Relaxed structures from a DFT study of Ti(C5Me5)(OMe)3 adsorbed on bare Cu(111)

They can include metastable forms and reference structures, such as a clean host or a free molecule. Learned potentials proposed many of the starting structures, and made any amorphous part.

A slab (C13Cu108H24O3Ti), relaxed in r2SCAN+rVV10 with the first 54 atoms held:
149
Lattice="13.0813 0 0 -6.5407 11.3288 0 0 0 30" pbc="T T F"
Cu 2.907 0 5
Cu 7.267 0 5
Cu 11.628 0 5
Cu 0.727 1.259 5
Cu 5.087 1.259 5
Cu 9.448 1.259 5
Cu -1.454 2.518 5
Cu 2.907 2.518 5
Cu 7.267 2.518 5
Cu 0.727 3.776 5
Cu 5.087 3.776 5
Cu 9.448 3.776 5
Cu -1.454 5.035 5
Cu 2.907 5.035 5
Cu 7.267 5.035 5
Cu -3.634 6.294 5
Cu 0.727 6.294 5
Cu 5.087 6.294 5
Cu -1.454 7.553 5
Cu 2.907 7.553 5
Cu 7.267 7.553 5
Cu -3.634 8.811 5
Cu 0.727 8.811 5
Cu 5.087 8.811 5
Cu -5.814 10.07 5
Cu -1.454 10.07 5
Cu 2.907 10.07 5
Cu 1.454 0 7.056
Cu 5.814 0 7.056
Cu 10.174 0 7.056
Cu -0.727 1.259 7.056
Cu 3.634 1.259 7.056
Cu 7.994 1.259 7.056
Cu 1.454 2.518 7.056
Cu 5.814 2.518 7.056
Cu 10.174 2.518 7.056
Cu -0.727 3.776 7.056
Cu 3.634 3.776 7.056
Cu 7.994 3.776 7.056
Cu -2.907 5.035 7.056
Cu 1.454 5.035 7.056
Cu 5.814 5.035 7.056
Cu -0.727 6.294 7.056
Cu 3.634 6.294 7.056
Cu 7.994 6.294 7.056
Cu -2.907 7.553 7.056
Cu 1.454 7.553 7.056
Cu 5.814 7.553 7.056
Cu -5.087 8.811 7.056
Cu -0.727 8.811 7.056
Cu 3.634 8.811 7.056
Cu -2.907 10.07 7.056
Cu 1.454 10.07 7.056
Cu 5.814 10.07 7.056
Cu 2.171 1.248 9.097
Cu 6.531 1.243 9.098
Cu 10.889 1.241 9.088
Cu -0.007 2.505 9.089
Cu 4.354 2.506 9.098
Cu 8.711 2.496 9.086
Cu -2.177 3.777 9.123
Cu 2.169 3.762 9.09
Cu 6.534 3.761 9.098
Cu 4.36 5.023 9.088
Cu 8.711 5.022 9.091
Cu -2.184 6.264 9.124
Cu 2.157 6.279 9.123
Cu 6.538 6.282 9.095
Cu 0.005 7.527 9.127
Cu 4.359 7.538 9.087
Cu 8.713 7.542 9.089
Cu -2.188 8.799 9.086
Cu 2.175 8.802 9.09
Cu 6.535 8.799 9.099
Cu -4.37 10.062 9.095
Cu -0.008 10.057 9.09
Cu 4.353 10.056 9.099
Cu -2.191 11.32 9.095
Cu 2.17 11.311 9.095
Cu 6.53 11.315 9.098
Cu -0.018 5.04 9.179
Cu 0.717 1.227 11.137
Cu 5.075 1.238 11.141
Cu 9.433 1.231 11.128
Cu 2.904 2.489 11.138
Cu 7.247 2.49 11.137
Cu 11.619 2.469 11.103
Cu 0.73 3.726 11.123
Cu 9.398 3.741 11.094
Cu 5.083 3.752 11.141
Cu 2.921 4.995 11.098
Cu 7.248 5.015 11.14
Cu 5.085 6.274 11.124
Cu 9.406 6.286 11.121
Cu -1.472 7.549 11.104
Cu 7.251 7.536 11.144
Cu 2.926 7.56 11.1
Cu -3.656 8.796 11.117
Cu 0.725 8.819 11.124
Cu 5.085 8.797 11.139
Cu -1.462 10.062 11.114
Cu 2.899 10.057 11.145
Cu 7.256 10.052 11.142
Cu -3.646 11.31 11.136
Cu 0.716 11.314 11.143
Cu 5.075 11.303 11.142
Cu -1.496 5.012 11.281
Cu 0.739 6.295 11.287
O -1.703 4.918 13.443
H 0.577 3.395 13.549
H 2.877 5.5 13.535
O 0.964 6.285 13.456
H 10.908 2.91 13.617
H 9.515 4.018 13.579
H -2.749 8.622 13.575
H -1.135 9.341 13.602
H 2.777 7.271 13.669
C 10.538 3.886 13.953
C 2.297 6.33 13.959
H 9.222 6.596 14.221
C -1.945 8.963 14.233
H 1.044 8.984 14.479
C 0.789 3.292 14.628
Ti -0.482 5.812 14.551
H 1.876 3.254 14.75
H -2.335 9.819 14.798
H 0.362 2.34 14.959
H 10.527 3.901 15.046
H 2.301 6.239 15.049
C -1.489 7.894 15.16
C -3.735 6.639 15.308
O 0.249 4.35 15.395
C 0.884 8.818 15.548
H 8.946 5.716 15.726
C -2.309 6.859 15.693
H 8.723 7.464 15.666
C -0.218 7.842 15.797
H 1.829 8.492 15.981
H 0.638 9.79 15.988
C -1.541 6.163 16.662
C -0.247 6.77 16.724
H 10.112 4.674 17.266
H -1.277 4.178 17.424
H 1.779 6.836 17.438
C -1.967 5.02 17.519
H 0.996 5.257 17.582
C 0.835 6.335 17.651
H -1.979 5.316 18.572
H 0.568 6.565 18.687

A slab (C13Cu108H24O3Ti), relaxed in r2SCAN+rVV10 with the first 54 atoms held:
149
Lattice="13.0813 0 0 -6.5407 11.3288 0 0 0 30" pbc="T T F"
Cu 2.907 0 5
Cu 7.267 0 5
Cu 11.628 0 5
Cu 0.727 1.259 5
Cu 5.087 1.259 5
Cu 9.448 1.259 5
Cu -1.454 2.518 5
Cu 2.907 2.518 5
Cu 7.267 2.518 5
Cu 0.727 3.776 5
Cu 5.087 3.776 5
Cu 9.448 3.776 5
Cu -1.454 5.035 5
Cu 2.907 5.035 5
Cu 7.267 5.035 5
Cu -3.634 6.294 5
Cu 0.727 6.294 5
Cu 5.087 6.294 5
Cu -1.454 7.553 5
Cu 2.907 7.553 5
Cu 7.267 7.553 5
Cu -3.634 8.811 5
Cu 0.727 8.811 5
Cu 5.087 8.811 5
Cu -5.814 10.07 5
Cu -1.454 10.07 5
Cu 2.907 10.07 5
Cu 1.454 0 7.056
Cu 5.814 0 7.056
Cu 10.174 0 7.056
Cu -0.727 1.259 7.056
Cu 3.634 1.259 7.056
Cu 7.994 1.259 7.056
Cu 1.454 2.518 7.056
Cu 5.814 2.518 7.056
Cu 10.174 2.518 7.056
Cu -0.727 3.776 7.056
Cu 3.634 3.776 7.056
Cu 7.994 3.776 7.056
Cu -2.907 5.035 7.056
Cu 1.454 5.035 7.056
Cu 5.814 5.035 7.056
Cu -0.727 6.294 7.056
Cu 3.634 6.294 7.056
Cu 7.994 6.294 7.056
Cu -2.907 7.553 7.056
Cu 1.454 7.553 7.056
Cu 5.814 7.553 7.056
Cu -5.087 8.811 7.056
Cu -0.727 8.811 7.056
Cu 3.634 8.811 7.056
Cu -2.907 10.07 7.056
Cu 1.454 10.07 7.056
Cu 5.814 10.07 7.056
Cu 2.174 1.247 9.098
Cu 6.532 1.238 9.086
Cu 10.894 1.247 9.089
Cu -0.011 2.503 9.089
Cu 4.354 2.503 9.098
Cu 8.724 2.519 9.124
Cu 2.179 3.764 9.088
Cu 6.531 3.763 9.091
Cu -0.024 5.021 9.123
Cu 4.359 5.023 9.094
Cu 8.718 5.006 9.124
Cu -2.175 6.269 9.127
Cu 2.18 6.28 9.087
Cu 6.533 6.283 9.089
Cu -0.006 7.543 9.091
Cu 4.355 7.54 9.099
Cu 8.714 7.54 9.086
Cu -2.188 8.799 9.09
Cu 2.173 8.797 9.099
Cu 6.531 8.803 9.095
Cu -4.371 10.062 9.095
Cu -0.01 10.053 9.095
Cu 4.35 10.057 9.098
Cu -2.19 11.313 9.098
Cu 2.168 11.311 9.088
Cu 6.531 11.318 9.097
Cu 10.883 3.782 9.18
Cu 0.724 1.23 11.138
Cu 5.068 1.232 11.137
Cu 9.439 1.211 11.104
Cu 2.903 2.493 11.141
Cu 7.219 2.483 11.097
Cu 11.631 2.468 11.123
Cu 0.741 3.736 11.097
Cu 5.068 3.757 11.141
Cu 2.905 5.016 11.124
Cu 7.227 5.027 11.122
Cu 0.747 6.302 11.098
Cu 5.071 6.277 11.144
Cu 9.429 6.29 11.104
Cu 2.905 7.539 11.139
Cu 7.245 7.537 11.117
Cu -1.455 7.561 11.124
Cu -3.642 8.804 11.114
Cu 0.72 8.799 11.145
Cu 5.076 8.793 11.142
Cu 2.895 10.045 11.143
Cu -1.464 10.056 11.144
Cu 7.255 10.052 11.136
Cu -3.646 11.308 11.141
Cu 0.712 11.302 11.129
Cu 5.078 11.297 11.138
Cu 9.405 3.754 11.285
Cu -1.442 5.037 11.286
O -1.216 5.045 13.446
O 9.205 3.662 13.456
H 8.716 1.658 13.606
H 11.607 2.22 13.551
H 7.336 2.781 13.626
H 0.687 4.239 13.56
H 0.608 6.016 13.626
H 8.061 7.265 13.567
H -3.461 8.096 13.589
C 8.367 2.631 13.97
C 0.116 5.092 13.95
C -4.241 7.664 14.223
H -1.208 7.742 14.323
H 6.994 5.288 14.362
C 11.701 2.056 14.639
Ti 10.425 4.572 14.551
H -4.691 8.491 14.786
H 11.175 1.127 14.88
H -0.316 1.928 14.863
H 0.117 5.043 15.043
H 8.386 2.627 15.064
C -3.705 6.635 15.153
O 11.172 3.121 15.402
C 7.179 5.321 15.44
C -1.346 7.639 15.404
C 8.616 5.588 15.747
C -2.406 6.642 15.734
H 6.548 6.117 15.847
H -0.383 7.374 15.839
H -1.619 8.628 15.784
H 6.836 4.379 15.865
C 9.447 4.942 16.697
C -2.36 5.593 16.687
H -0.315 5.761 17.328
H 8.107 3.404 17.375
H 9.825 2.998 17.507
H -1.016 4.148 17.515
C 9.096 3.806 17.596
C -1.226 5.218 17.579
H 9.091 4.133 18.64
H -1.467 5.446 18.621

A slab (C13Cu108H24O3Ti), relaxed in r2SCAN+rVV10 with the first 54 atoms held:
149
Lattice="13.0813 0 0 -6.5407 11.3288 0 0 0 30" pbc="T T F"
Cu 2.907 0 5
Cu 7.267 0 5
Cu 11.628 0 5
Cu 0.727 1.259 5
Cu 5.087 1.259 5
Cu 9.448 1.259 5
Cu -1.454 2.518 5
Cu 2.907 2.518 5
Cu 7.267 2.518 5
Cu 0.727 3.776 5
Cu 5.087 3.776 5
Cu 9.448 3.776 5
Cu -1.454 5.035 5
Cu 2.907 5.035 5
Cu 7.267 5.035 5
Cu -3.634 6.294 5
Cu 0.727 6.294 5
Cu 5.087 6.294 5
Cu -1.454 7.553 5
Cu 2.907 7.553 5
Cu 7.267 7.553 5
Cu -3.634 8.811 5
Cu 0.727 8.811 5
Cu 5.087 8.811 5
Cu -5.814 10.07 5
Cu -1.454 10.07 5
Cu 2.907 10.07 5
Cu 1.454 0 7.056
Cu 5.814 0 7.056
Cu 10.174 0 7.056
Cu -0.727 1.259 7.056
Cu 3.634 1.259 7.056
Cu 7.994 1.259 7.056
Cu 1.454 2.518 7.056
Cu 5.814 2.518 7.056
Cu 10.174 2.518 7.056
Cu -0.727 3.776 7.056
Cu 3.634 3.776 7.056
Cu 7.994 3.776 7.056
Cu -2.907 5.035 7.056
Cu 1.454 5.035 7.056
Cu 5.814 5.035 7.056
Cu -0.727 6.294 7.056
Cu 3.634 6.294 7.056
Cu 7.994 6.294 7.056
Cu -2.907 7.553 7.056
Cu 1.454 7.553 7.056
Cu 5.814 7.553 7.056
Cu -5.087 8.811 7.056
Cu -0.727 8.811 7.056
Cu 3.634 8.811 7.056
Cu -2.907 10.07 7.056
Cu 1.454 10.07 7.056
Cu 5.814 10.07 7.056
Cu 2.18 1.246 9.086
Cu 6.534 1.241 9.09
Cu 10.905 1.258 9.126
Cu -0.023 2.506 9.121
Cu 4.359 2.502 9.094
Cu 8.718 2.52 9.126
Cu 2.179 3.762 9.088
Cu 6.53 3.761 9.091
Cu -0.01 5.024 9.091
Cu 4.353 5.022 9.099
Cu 8.723 5.009 9.122
Cu -2.185 6.279 9.091
Cu 2.171 6.279 9.1
Cu 6.53 6.288 9.086
Cu -0.009 7.537 9.098
Cu 4.349 7.541 9.099
Cu 8.71 7.544 9.089
Cu -2.188 8.796 9.1
Cu 2.168 8.793 9.096
Cu 6.528 8.803 9.094
Cu -0.01 10.05 9.096
Cu -4.367 10.057 9.099
Cu 4.349 10.056 9.091
Cu -2.185 11.313 9.099
Cu 2.171 11.313 9.085
Cu 6.533 11.312 9.09
Cu 10.884 3.747 9.178
Cu 0.75 1.211 11.092
Cu 5.072 1.234 11.144
Cu 9.423 1.217 11.1
Cu 2.906 2.498 11.122
Cu 7.225 2.486 11.122
Cu 0.74 3.78 11.099
Cu 5.067 3.755 11.141
Cu -1.448 5.046 11.133
Cu 2.901 5.019 11.142
Cu 7.214 5.031 11.092
Cu -3.637 6.306 11.101
Cu 0.721 6.282 11.148
Cu 5.064 6.281 11.139
Cu -1.46 7.542 11.148
Cu 2.892 7.533 11.143
Cu 7.251 7.542 11.122
Cu -3.644 8.798 11.142
Cu 0.714 8.79 11.142
Cu 5.074 8.786 11.144
Cu -1.463 10.047 11.143
Cu 2.895 10.037 11.121
Cu 7.26 10.043 11.142
Cu -3.633 11.303 11.139
Cu 0.704 11.301 11.122
Cu 5.083 11.277 11.122
Cu 11.637 2.474 11.272
Cu 9.405 3.761 11.272
O -1.228 2.356 13.399
O 9.185 3.876 13.397
H 0.675 1.547 13.512
H 7.5 5.077 13.495
H 0.598 3.331 13.566
H 9.063 5.941 13.58
H 8.063 0.468 13.666
H 3.071 10.952 13.682
C 0.107 2.405 13.893
C 8.524 5.037 13.891
C 8.845 0.072 14.32
H 7.088 2.574 14.361
H -0.679 6.331 14.402
H 5.348 11.245 14.44
Ti 10.533 3.143 14.498
O -1.69 4.639 14.932
H 1.854 10.586 14.901
H 0.119 2.374 14.987
H 8.474 5.02 14.984
C 9.405 1.117 15.219
C -0.951 5.764 15.3
C 7.258 2.51 15.441
C 11.723 0.047 15.513
C 10.708 1.106 15.785
H 6.618 1.706 15.817
C 8.687 2.22 15.754
H -0.033 5.468 15.819
H 6.915 3.441 15.889
H 4.836 10.414 15.902
H 12.684 0.264 15.978
H -1.538 6.412 15.96
C 9.557 2.915 16.634
C 10.811 2.225 16.653
H -0.206 2.071 17.245
H 8.271 4.534 17.232
H 9.993 4.897 17.355
C -1.115 2.608 17.516
H -0.903 3.678 17.457
C 9.245 4.109 17.475
H 9.229 3.84 18.535
H -1.325 2.38 18.566

A slab (C13Cu108H24O3Ti), relaxed in r2SCAN+rVV10 with the first 54 atoms held:
149
Lattice="13.0813 0 0 -6.5407 11.3288 0 0 0 30" pbc="T T F"
Cu 2.907 0 5
Cu 7.267 0 5
Cu 11.628 0 5
Cu 0.727 1.259 5
Cu 5.087 1.259 5
Cu 9.448 1.259 5
Cu -1.454 2.518 5
Cu 2.907 2.518 5
Cu 7.267 2.518 5
Cu 0.727 3.776 5
Cu 5.087 3.776 5
Cu 9.448 3.776 5
Cu -1.454 5.035 5
Cu 2.907 5.035 5
Cu 7.267 5.035 5
Cu -3.634 6.294 5
Cu 0.727 6.294 5
Cu 5.087 6.294 5
Cu -1.454 7.553 5
Cu 2.907 7.553 5
Cu 7.267 7.553 5
Cu -3.634 8.811 5
Cu 0.727 8.811 5
Cu 5.087 8.811 5
Cu -5.814 10.07 5
Cu -1.454 10.07 5
Cu 2.907 10.07 5
Cu 1.454 0 7.056
Cu 5.814 0 7.056
Cu 10.174 0 7.056
Cu -0.727 1.259 7.056
Cu 3.634 1.259 7.056
Cu 7.994 1.259 7.056
Cu 1.454 2.518 7.056
Cu 5.814 2.518 7.056
Cu 10.174 2.518 7.056
Cu -0.727 3.776 7.056
Cu 3.634 3.776 7.056
Cu 7.994 3.776 7.056
Cu -2.907 5.035 7.056
Cu 1.454 5.035 7.056
Cu 5.814 5.035 7.056
Cu -0.727 6.294 7.056
Cu 3.634 6.294 7.056
Cu 7.994 6.294 7.056
Cu -2.907 7.553 7.056
Cu 1.454 7.553 7.056
Cu 5.814 7.553 7.056
Cu -5.087 8.811 7.056
Cu -0.727 8.811 7.056
Cu 3.634 8.811 7.056
Cu -2.907 10.07 7.056
Cu 1.454 10.07 7.056
Cu 5.814 10.07 7.056
Cu 2.172 1.247 9.099
Cu 6.536 1.246 9.101
Cu 10.896 1.245 9.098
Cu -0.007 2.504 9.1
Cu 4.352 2.507 9.096
Cu 8.715 2.506 9.096
Cu 2.172 3.765 9.099
Cu 6.533 3.765 9.098
Cu 10.893 3.761 9.099
Cu -0.009 5.02 9.096
Cu 4.353 5.024 9.098
Cu 8.713 5.02 9.099
Cu -2.189 6.279 9.098
Cu 2.175 6.281 9.098
Cu 6.534 6.281 9.1
Cu -0.007 7.541 9.104
Cu 4.356 7.54 9.099
Cu 8.713 7.537 9.097
Cu -2.187 8.799 9.104
Cu 2.171 8.798 9.103
Cu 6.535 8.797 9.099
Cu -4.369 10.057 9.098
Cu -0.007 10.058 9.111
Cu 4.357 10.057 9.097
Cu -2.187 11.313 9.103
Cu 2.172 11.317 9.102
Cu 6.536 11.316 9.098
Cu 0.714 1.24 11.14
Cu 5.074 1.246 11.121
Cu 9.44 1.247 11.133
Cu 2.894 2.5 11.137
Cu 7.263 2.505 11.131
Cu 11.618 2.498 11.141
Cu 0.716 3.755 11.14
Cu 5.076 3.761 11.133
Cu 9.438 3.758 11.143
Cu -1.465 5.01 11.135
Cu 2.898 5.013 11.138
Cu 7.257 5.016 11.142
Cu 0.717 6.266 11.126
Cu 5.078 6.274 11.141
Cu 9.432 6.271 11.137
Cu -1.468 7.526 11.132
Cu 2.902 7.53 11.133
Cu 7.256 7.532 11.142
Cu -3.652 8.787 11.13
Cu 5.079 8.791 11.138
Cu 7.255 10.05 11.139
Cu 2.905 10.052 11.125
Cu -3.65 11.311 11.132
Cu 0.717 11.312 11.15
Cu 5.08 11.31 11.136
Cu 0.718 8.792 11.15
Cu -1.466 10.047 11.153
H 3.581 0.057 13.6
H 5.357 1.671 13.61
H -1.081 6.988 13.556
H 3.052 10.628 13.636
H 1.355 7.13 13.789
H 2.67 8.303 13.905
H 7.026 1.913 14.108
H -3.362 9.75 14.109
H 8.94 0.828 14.215
C 6.111 1.367 14.348
H -2.477 7.752 14.315
C 1.716 8.001 14.346
C -0.693 8.958 14.316
C 0.724 9.113 14.302
C -1.278 10.258 14.304
C 1.019 10.506 14.314
C -2.731 10.61 14.343
C -0.219 11.216 14.309
C -1.395 7.643 14.382
C 2.397 11.08 14.392
H 5.754 1.713 15.322
H -1.16 7.103 15.305
H -3.038 11.002 15.318
H 1.9 7.684 15.378
H 2.866 10.896 15.363
H 7.987 1.853 16.404
Ti -0.131 10.058 16.381
H -3.394 8.834 16.469
O 0.873 8.673 17.07
O 7.066 0.192 17.21
O -1.724 9.792 17.216
C 7.958 1.257 17.322
C -2.738 8.841 17.347
H 8.973 0.895 17.525
H -2.323 7.833 17.47
H 7.653 1.908 18.147
H -3.347 9.075 18.226
C 1.033 8.512 18.462
H 1.635 7.619 18.653
H 1.539 9.378 18.904
H 0.064 8.395 18.963

The free adsorbate (C13H24O3Ti), relaxed in r2SCAN+rVV10:
41
C13H24O3Ti
Ti 0.215 -0.423 -0.586
C 1.58 0.374 2.456
C 0.458 0.701 1.531
C -0.811 0.049 1.54
C -1.185 -1.053 2.472
C -1.613 0.634 0.532
C -3.037 0.313 0.226
C -0.833 1.631 -0.123
C -1.282 2.494 -1.257
C 0.44 1.686 0.515
C 1.53 2.649 0.186
H 1.351 0.695 3.477
H 2.506 0.864 2.157
H 1.76 -0.703 2.477
H -0.395 -1.805 2.516
H -2.105 -1.549 2.163
H -1.341 -0.674 3.486
H -3.257 0.434 -0.835
H -3.71 0.978 0.777
H -3.293 -0.71 0.502
H -2.038 1.996 -1.865
H -1.719 3.43 -0.894
H -0.453 2.756 -1.915
H 1.411 3.577 0.754
H 1.524 2.913 -0.872
H 2.515 2.247 0.422
C -2.04 -2.193 -1.751
O -0.969 -1.309 -1.638
H -2.948 -1.674 -2.073
H -2.251 -2.696 -0.799
H -1.807 -2.961 -2.497
C 2.883 0.355 -1.869
O 1.524 0.063 -1.753
H 3.044 1.42 -2.066
H 3.312 -0.21 -2.704
H 3.431 0.087 -0.957
C 1.538 -2.913 -0.375
O 1.032 -1.808 0.339
H 0.727 -3.579 -0.694
H 2.217 -3.48 0.27
H 2.09 -2.604 -1.272

A slab (C13Cu108H24O3Ti), relaxed in rev-vdW-DF2 with the first 54 atoms held:
149
Lattice="13.2553 0 0 -6.6277 11.4794 0 0 0 30.399" pbc="T T F"
Cu 2.946 0 5.066
Cu 7.364 0 5.066
Cu 11.783 0 5.066
Cu 0.737 1.276 5.066
Cu 5.155 1.276 5.066
Cu 9.574 1.276 5.066
Cu -1.473 2.551 5.066
Cu 2.946 2.551 5.066
Cu 7.364 2.551 5.066
Cu 0.737 3.826 5.066
Cu 5.155 3.826 5.066
Cu 9.574 3.826 5.066
Cu -1.473 5.102 5.066
Cu 2.946 5.102 5.066
Cu 7.364 5.102 5.066
Cu -3.682 6.378 5.066
Cu 0.737 6.378 5.066
Cu 5.155 6.378 5.066
Cu -1.473 7.654 5.066
Cu 2.946 7.654 5.066
Cu 7.364 7.654 5.066
Cu -3.682 8.928 5.066
Cu 0.737 8.928 5.066
Cu 5.155 8.928 5.066
Cu -5.891 10.204 5.066
Cu -1.473 10.204 5.066
Cu 2.946 10.204 5.066
Cu 1.473 0 7.15
Cu 5.891 0 7.15
Cu 10.309 0 7.15
Cu -0.737 1.276 7.15
Cu 3.682 1.276 7.15
Cu 8.1 1.276 7.15
Cu 1.473 2.551 7.15
Cu 5.891 2.551 7.15
Cu 10.309 2.551 7.15
Cu -0.737 3.826 7.15
Cu 3.682 3.826 7.15
Cu 8.1 3.826 7.15
Cu -2.946 5.102 7.15
Cu 1.473 5.102 7.15
Cu 5.891 5.102 7.15
Cu -0.737 6.378 7.15
Cu 3.682 6.378 7.15
Cu 8.1 6.378 7.15
Cu -2.946 7.654 7.15
Cu 1.473 7.654 7.15
Cu 5.891 7.654 7.15
Cu -5.155 8.928 7.15
Cu -0.737 8.928 7.15
Cu 3.682 8.928 7.15
Cu -2.946 10.204 7.15
Cu 1.473 10.204 7.15
Cu 5.891 10.204 7.15
Cu 2.2 1.259 9.218
Cu 6.615 1.251 9.205
Cu 11.038 1.26 9.208
Cu -0.013 2.532 9.208
Cu 4.409 2.532 9.219
Cu 8.837 2.547 9.241
Cu 2.204 3.81 9.208
Cu 6.614 3.809 9.209
Cu -0.028 5.082 9.239
Cu 4.413 5.085 9.215
Cu 8.832 5.067 9.244
Cu -2.208 6.348 9.243
Cu 2.206 6.359 9.205
Cu 6.618 6.36 9.209
Cu -0.01 7.639 9.209
Cu 4.411 7.636 9.218
Cu 8.827 7.636 9.204
Cu -2.221 8.912 9.21
Cu 2.199 8.909 9.218
Cu 6.616 8.916 9.214
Cu -4.432 10.191 9.214
Cu -0.014 10.182 9.214
Cu 4.406 10.186 9.218
Cu -2.222 11.46 9.218
Cu 2.195 11.457 9.207
Cu 6.616 11.464 9.216
Cu 11.026 3.826 9.295
Cu 9.562 1.22 11.247
Cu 7.314 2.512 11.244
Cu 0.748 6.375 11.241
Cu 0.728 1.241 11.288
Cu 5.132 1.243 11.288
Cu 2.935 2.521 11.291
Cu 11.782 2.499 11.274
Cu 0.741 3.783 11.25
Cu 5.133 3.799 11.293
Cu 2.937 5.074 11.276
Cu 7.325 5.08 11.273
Cu 5.135 6.351 11.292
Cu 9.55 6.363 11.254
Cu 2.939 7.63 11.288
Cu 7.338 7.629 11.262
Cu -1.483 7.653 11.273
Cu -3.696 8.911 11.267
Cu 0.723 8.908 11.292
Cu 5.14 8.902 11.291
Cu -1.489 10.181 11.294
Cu 2.93 10.17 11.291
Cu 7.348 10.177 11.287
Cu 0.717 11.446 11.276
Cu 5.142 11.443 11.288
Cu -3.699 11.451 11.291
Cu 9.534 3.792 11.434
Cu -1.471 5.096 11.431
O 9.427 3.611 13.704
O -1.283 5.181 13.704
H 9.1 1.558 13.753
H -1.259 2.314 13.824
H 7.625 2.569 13.836
H 0.711 4.597 13.769
H 0.429 6.365 13.831
H 7.954 7.015 13.837
H -3.811 7.985 13.825
C 8.674 2.489 14.17
C 0.051 5.386 14.174
C 8.705 7.499 14.481
H -1.571 7.944 14.596
H 7.059 4.992 14.68
Ti 10.58 4.588 14.816
C -1.157 2.176 14.921
H 8.186 8.306 15.031
H 11.667 1.194 15.18
H -0.08 2.164 15.161
H 8.703 2.427 15.27
H 0.09 5.346 15.275
C 9.337 6.54 15.432
O -1.805 3.196 15.668
C -1.667 7.789 15.682
C 7.271 5.022 15.761
C 8.685 5.425 16.041
C -2.617 6.677 16.006
H -0.663 7.608 16.086
H -2.029 8.739 16.11
H 7.029 4.036 16.178
H 6.57 5.749 16.205
C 9.588 4.864 16.986
C -2.46 5.639 16.965
H 8.421 3.17 17.65
H -0.429 6.024 17.593
H 10.182 2.979 17.835
H -0.957 4.332 17.779
C -1.282 5.381 17.849
C 9.352 3.7 17.894
H 9.275 4.033 18.942
H -1.537 5.579 18.903

A slab (C13Cu108H24O3Ti), relaxed in vdW-DF2 with the first 54 atoms held:
149
Lattice="13.7917 0 0 -6.8958 11.9439 0 0 0 31.629" pbc="T T F"
Cu 3.065 0 5.271
Cu 7.662 0 5.271
Cu 12.259 0 5.271
Cu 0.766 1.327 5.271
Cu 5.363 1.327 5.271
Cu 9.961 1.327 5.271
Cu -1.533 2.655 5.271
Cu 3.065 2.655 5.271
Cu 7.662 2.655 5.271
Cu 0.767 3.981 5.271
Cu 5.363 3.981 5.271
Cu 9.961 3.981 5.271
Cu -1.533 5.308 5.271
Cu 3.065 5.308 5.271
Cu 7.662 5.308 5.271
Cu -3.831 6.636 5.271
Cu 0.766 6.636 5.271
Cu 5.363 6.636 5.271
Cu -1.533 7.963 5.271
Cu 3.065 7.963 5.271
Cu 7.662 7.963 5.271
Cu -3.831 9.289 5.271
Cu 0.767 9.289 5.271
Cu 5.363 9.289 5.271
Cu -6.13 10.617 5.271
Cu -1.533 10.617 5.271
Cu 3.065 10.617 5.271
Cu 1.533 0 7.439
Cu 6.13 0 7.439
Cu 10.726 0 7.439
Cu -0.766 1.327 7.439
Cu 3.831 1.327 7.439
Cu 8.428 1.327 7.439
Cu 1.533 2.655 7.439
Cu 6.13 2.655 7.439
Cu 10.726 2.655 7.439
Cu -0.766 3.981 7.439
Cu 3.831 3.981 7.439
Cu 8.428 3.981 7.439
Cu -3.065 5.308 7.439
Cu 1.533 5.308 7.439
Cu 6.13 5.308 7.439
Cu -0.767 6.636 7.439
Cu 3.831 6.636 7.439
Cu 8.428 6.636 7.439
Cu -3.065 7.963 7.439
Cu 1.533 7.963 7.439
Cu 6.13 7.963 7.439
Cu -5.363 9.289 7.439
Cu -0.767 9.289 7.439
Cu 3.831 9.289 7.439
Cu -3.065 10.617 7.439
Cu 1.533 10.617 7.439
Cu 6.13 10.617 7.439
Cu 2.282 1.3 9.59
Cu 6.877 1.294 9.579
Cu 11.479 1.3 9.581
Cu -0.018 2.624 9.582
Cu 4.58 2.626 9.59
Cu 9.186 2.636 9.604
Cu 2.285 3.954 9.582
Cu 6.875 3.955 9.58
Cu 11.471 3.962 9.638
Cu -0.03 5.277 9.602
Cu 4.583 5.281 9.587
Cu 9.181 5.268 9.604
Cu -2.307 6.598 9.604
Cu 2.287 6.607 9.579
Cu 6.879 6.608 9.581
Cu -0.018 7.939 9.58
Cu 4.582 7.936 9.589
Cu 9.178 7.936 9.578
Cu -2.317 9.263 9.583
Cu 2.282 9.261 9.589
Cu 6.877 9.267 9.586
Cu -4.616 10.592 9.587
Cu -0.02 10.586 9.587
Cu 4.58 10.59 9.59
Cu -2.318 11.915 9.59
Cu 2.279 11.913 9.58
Cu 6.879 11.917 9.589
Cu 9.94 1.266 11.715
Cu 7.612 2.607 11.711
Cu 12.244 2.596 11.744
Cu 0.753 3.928 11.722
Cu 3.043 5.266 11.741
Cu 7.623 5.269 11.737
Cu 0.757 6.611 11.706
Cu 9.93 6.603 11.715
Cu -1.556 7.937 11.739
Cu 3.045 7.923 11.749
Cu 7.628 7.923 11.727
Cu -3.856 9.254 11.736
Cu 0.738 11.898 11.741
Cu 0.744 1.281 11.755
Cu 5.333 1.282 11.75
Cu 3.042 2.611 11.752
Cu 5.334 3.941 11.754
Cu 9.925 3.939 11.84
Cu -1.555 5.276 11.84
Cu 5.336 6.594 11.753
Cu 5.339 9.249 11.753
Cu 0.741 9.252 11.753
Cu -1.559 10.577 11.756
Cu 3.039 10.571 11.752
Cu 7.637 10.575 11.752
Cu -3.858 11.901 11.754
Cu 5.341 11.897 11.754
H 9.447 1.716 14.476
H 8.013 2.765 14.549
H 0.62 4.871 14.49
O 9.851 3.755 14.58
O -1.406 5.333 14.579
H 0.247 6.609 14.559
H 8.296 7.005 14.618
H -4.06 8.03 14.551
H 12.327 2.245 14.845
C 9.028 2.621 14.93
C -0.038 5.623 14.938
C 9.008 7.568 15.227
H -1.834 8.178 15.351
Ti 11.005 4.727 15.705
H 7.393 5.105 15.671
H 8.449 8.384 15.704
C -1.222 2.267 15.915
H -0.141 2.402 16.023
H 8.99 2.484 16.015
H 0.095 5.603 16.024
C 9.676 6.702 16.264
H 12.285 1.309 16.359
C -1.894 8.056 16.436
O -1.913 3.328 16.609
C 7.648 5.135 16.734
C -2.813 6.922 16.824
H -0.881 7.908 16.811
H -2.26 9.003 16.848
C 9.065 5.606 16.956
H 7.477 4.14 17.146
H 6.939 5.815 17.218
C -2.609 5.943 17.841
C 9.998 5.129 17.923
H -0.562 6.388 18.393
H 8.914 3.415 18.68
C -1.402 5.781 18.733
H -1.075 4.739 18.769
H 10.663 3.33 18.907
C 9.804 4.004 18.908
H -1.633 6.089 19.758
H 9.687 4.394 19.925
